Relaxed structures from a DFT study of N,N'-di-tert-butylacetamidine adsorbed on bare Cu(111)

They can include metastable forms and reference structures, such as a clean host or a free molecule. Learned potentials proposed many of the starting structures, and made any amorphous part.

The free adsorbate (C10H22N2), relaxed in rev-vdW-DF2:
34
C10H22N2
C 0.474 1.851 -1.503
C -0.037 0.768 -0.562
N 0.632 -0.092 0.119
C 2.095 -0.19 0.173
C 2.378 -1.499 0.934
C 2.766 -0.301 -1.21
C 2.695 0.971 0.985
N -1.416 0.762 -0.498
C -2.277 -0.218 0.188
C -3.718 0.205 -0.113
C -2.033 -1.635 -0.353
C -2.037 -0.172 1.705
H 1.428 2.266 -1.166
H -0.246 2.678 -1.579
H 0.622 1.436 -2.511
H 1.964 -2.354 0.381
H 1.898 -1.471 1.922
H 3.459 -1.656 1.068
H 2.76 0.645 -1.766
H 2.253 -1.063 -1.816
H 3.816 -0.609 -1.096
H 2.56 1.943 0.49
H 3.775 0.819 1.136
H 2.213 1.024 1.972
H -1.892 1.407 -1.118
H -3.918 0.182 -1.196
H -4.423 -0.481 0.375
H -3.916 1.222 0.262
H -0.994 -1.935 -0.173
H -2.231 -1.673 -1.435
H -2.704 -2.35 0.147
H -1.001 -0.446 1.933
H -2.717 -0.873 2.213
H -2.229 0.841 2.091

The free adsorbate (C10H22N2), relaxed in vdW-DF2:
34
C10H22N2
C 0.475 1.87 -1.519
C -0.031 0.782 -0.557
N 0.644 -0.075 0.123
C 2.125 -0.185 0.175
C 2.398 -1.501 0.953
C 2.795 -0.312 -1.222
C 2.74 0.991 0.981
N -1.423 0.784 -0.475
C -2.3 -0.223 0.197
C -3.752 0.211 -0.11
C -2.056 -1.646 -0.368
C -2.07 -0.197 1.729
H 1.418 2.295 -1.187
H -0.248 2.684 -1.602
H 0.626 1.448 -2.516
H 1.977 -2.352 0.412
H 1.925 -1.46 1.936
H 3.471 -1.666 1.084
H 2.787 0.623 -1.781
H 2.28 -1.073 -1.816
H 3.838 -0.62 -1.11
H 2.613 1.949 0.475
H 3.812 0.832 1.13
H 2.263 1.06 1.961
H -1.893 1.388 -1.132
H -3.944 0.205 -1.187
H -4.456 -0.477 0.36
H -3.948 1.216 0.274
H -1.033 -1.963 -0.178
H -2.236 -1.664 -1.446
H -2.739 -2.356 0.106
H -1.049 -0.489 1.967
H -2.761 -0.888 2.218
H -2.248 0.807 2.122
